Relaxed crystal structures

BaCo2GeO6 (C2/m), relaxed in r2SCAN+U:
{"group": "C2/m", "cell": {"a": 4.936, "b": 8.484, "c": 6.371, "beta": 102.82}, "sites": [["Ba", "2d", 0, 0.5, 0.5], ["Ge", "2a", 0, 0, 0], ["Co", "4g", 0, 0.3326, 0], ["O", "4i", 0.7158, 0, 0.1578], ["O", "8j", 0.2117, 0.1655, 0.1601]]}

BaCo2GeO6 (P-1), relaxed in r2SCAN+U:
{"group": "P-1", "cell": {"a": 4.846, "b": 7.474, "c": 8.611, "alpha": 63.6, "beta": 74.53, "gamma": 70.43}, "sites": [["Ba", "2i", 0.6487, 0.2563, 0.4132], ["Co", "2i", 0.8006, 0.4056, -0.008], ["Co", "2i", 0.598, 0.7973, 0.0031], ["Ge", "2i", 0.9509, 0.9029, 0.2148], ["O", "2i", 0.6205, 0.9332, 0.1429], ["O", "2i", 0.4444, 0.3357, 0.1255], ["O", "2i", 0.2474, 0.7172, 0.1559], ["O", "2i", 0.0373, 0.1464, 0.1369], ["O", "2i", 0.8306, 0.539, 0.1284], ["O", "2i", 0.8699, 0.8414, 0.4387]]}

BaCo2GeO6 (Cmcm), relaxed in r2SCAN+U:
{"group": "Cmcm", "cell": {"a": 8.485, "b": 4.935, "c": 12.407}, "sites": [["Ba", "4c", 0, 0.3575, 0.25], ["Ge", "4a", 0, 0, 0], ["Co", "8e", 0.3326, 0, 0], ["O", "8f", 0, 0.6705, 0.079], ["O", "16h", 0.1655, 0.1658, 0.0801]]}

BaCo2GeO6 (C2/m), relaxed in r2SCAN+U:
{"group": "C2/m", "cell": {"a": 9.723, "b": 11.446, "c": 8.768, "beta": 128.61}, "sites": [["Ba", "2c", 0, 0, 0.5], ["Ba", "4h", 0, 0.3344, 0.5], ["Ge", "2b", 0, 0.5, 0], ["Ge", "4i", 0.1315, 0, 0.2243], ["Co", "4g", 0, 0.2531, 0], ["Co", "8j", 0.2487, 0.127, -0.0036], ["O", "4i", 0.9184, 0, 0.1573], ["O", "8j", 0.9141, 0.2522, 0.1455], ["O", "4i", 0.9069, 0.5, 0.1375], ["O", "8j", 0.1733, 0.1319, 0.1536], ["O", "8j", 0.1672, 0.3759, 0.148], ["O", "4i", 0.284, 0, 0.474]]}

BaCo2GeO6 (P21), relaxed in r2SCAN+U:
{"group": "P2_1", "cell": {"a": 9.189, "b": 9.104, "c": 9.087, "beta": 119.44}, "sites": [["Ba", "2a", 0.3406, 0.2669, 0.6502], ["Ba", "2a", 0.6629, 0.25, 0.338], ["Ge", "2a", 0.3298, 0.066, -0.0017], ["Ge", "2a", -0.0098, 0.05, 0.3521], ["Co", "2a", 0.6553, 0.0497, 0.6619], ["Co", "2a", 0.3343, 0.4505, -0.0014], ["Co", "2a", 0.0059, 0.4252, 0.3094], ["Co", "2a", 0.693, 0.4457, 0.6879], ["O", "2a", 0.5344, 0.9969, 0.1116], ["O", "2a", 0.2267, 0.0453, 0.1141], ["O", "2a", 0.2143, -0.0159, 0.797], ["O", "2a", 0.1984, -0.0089, 0.441], ["O", "2a", 0.8801, 0.9921, 0.454], ["O", "2a", 0.8763, 0.0095, 0.1375], ["O", "2a", 0.8264, -0.0758, 0.7278], ["O", "2a", 0.5469, -0.0007, 0.7837], ["O", "2a", 0.5271, 1.0149, 0.4332], ["O", "2a", 0.3654, 0.2485, -0.0353], ["O", "2a", 0.9934, 0.238, 0.394], ["O", "2a", 0.6563, 0.25, 0.6528]]}

BaCo2GeO6 (Pbcm), relaxed in r2SCAN+U:
{"group": "Pbcm", "cell": {"a": 8.54, "b": 4.909, "c": 12.396}, "sites": [["Ba", "4d", 0.2659, 0.5692, 0.25], ["Ge", "4c", 0.914, 0.25, 0], ["Co", "4c", 0.253, 0.25, 0], ["Co", "4c", 0.5814, 0.25, 0], ["O", "8e", 0.9191, 0.9181, 0.0803], ["O", "8e", 0.2475, 0.915, 0.0805], ["O", "8e", 0.5828, 0.9135, 0.079]]}

BaCo2GeO6 (P-1), relaxed in r2SCAN+U:
{"group": "P-1", "cell": {"a": 8.217, "b": 8.484, "c": 7.324, "alpha": 80.99, "beta": 83.2, "gamma": 90.16}, "sites": [["Ba", "2i", 0.7255, 0.9497, 0.4143], ["Ba", "2i", 0.7202, 0.3949, 0.3899], ["Ge", "2i", 0.1298, 0.2425, 0.0622], ["Co", "2i", 0.1364, 0.5758, 0.0535], ["Co", "2i", 0.1369, 0.9096, 0.0526], ["Ge", "2i", 0.411, 0.7292, 0.1635], ["Co", "2i", 0.4124, 0.0635, 0.1535], ["Co", "2i", 0.4119, 0.3952, 0.1534], ["O", "2i", 0.6284, 0.7496, 0.0129], ["O", "2i", 0.6293, 0.0816, 0.0126], ["O", "2i", 0.6298, 0.4142, 0.013], ["O", "2i", 0.9001, 0.2325, 0.1206], ["O", "2i", 0.9048, 0.5721, 0.1095], ["O", "2i", 0.9055, 0.8978, 0.1078], ["O", "2i", 0.1803, 0.7201, 0.2165], ["O", "2i", 0.1792, 0.0557, 0.2218], ["O", "2i", 0.179, 0.3851, 0.2205], ["O", "2i", 0.4626, 0.2082, 0.3115], ["O", "2i", 0.4567, 0.5454, 0.3098], ["O", "2i", 0.4448, 0.8719, 0.3193]]}

BaCo2GeO6 (C2/c), relaxed in r2SCAN+U:
{"group": "C2/c", "cell": {"a": 8.533, "b": 4.908, "c": 13.822, "beta": 116.13}, "sites": [["Ba", "4e", 0, 0.8215, 0.25], ["Ge", "4a", 0, 0, 0], ["Co", "8f", 0.3337, -0.0013, 0], ["O", "8f", 0.0571, 0.6688, 0.0801], ["O", "8f", 0.2213, 0.1646, 0.0789], ["O", "8f", 0.8918, 0.1654, 0.0802]]}

SrCo2GeO6 (Cmcm), no spin, relaxed in r2SCAN+U:
{"group": "Cmcm", "cell": {"a": 8.457, "b": 4.921, "c": 11.683}, "sites": [["Sr", "4c", 0, 0.3535, 0.25], ["Ge", "4a", 0, 0, 0], ["Co", "8e", 0.3326, 0, 0], ["O", "8f", 0, 0.6683, 0.0845], ["O", "16h", 0.1645, 0.1666, 0.0853]]}

SrCo2GeO6 (P-1), no spin, relaxed in r2SCAN+U:
{"group": "P-1", "cell": {"a": 4.808, "b": 7.462, "c": 8.324, "alpha": 61.98, "beta": 73.86, "gamma": 70.49}, "sites": [["Sr", "2i", 0.6614, 0.2378, 0.4121], ["Co", "2i", 0.8018, 0.4075, -0.0113], ["Co", "2i", 0.5961, 0.7962, 0.005], ["Ge", "2i", 0.9469, 0.8964, 0.2259], ["O", "2i", 0.6142, 0.9273, 0.1523], ["O", "2i", 0.4467, 0.33, 0.1316], ["O", "2i", 0.2432, 0.7109, 0.1661], ["O", "2i", 0.0361, 0.1436, 0.1407], ["O", "2i", 0.8254, 0.5313, 0.1373], ["O", "2i", 0.8585, 0.84, 0.4586]]}

BaCo2GeO6 (R-3c), relaxed in r2SCAN+U:
{"group": "R-3c", "cell": {"a": 4.915, "c": 37.38}, "sites": [["Ba", "6a", 0, 0, 0.25], ["Co", "12c", 0, 0, 0.1658], ["Ge", "6b", 0, 0, 0], ["O", "36f", 0.0015, 0.3372, 0.1402]]}

BaCo2GeO6 (P-31m), no spin, relaxed in r2SCAN+U:
{"group": "P-31m", "cell": {"a": 4.895, "c": 6.363}, "sites": [["Ba", "1b", 0, 0, 0.5], ["Ge", "1a", 0, 0, 0], ["Co", "2c", "1/3", "2/3", 0], ["O", "6k", 0.331, 0, 0.1576]]}
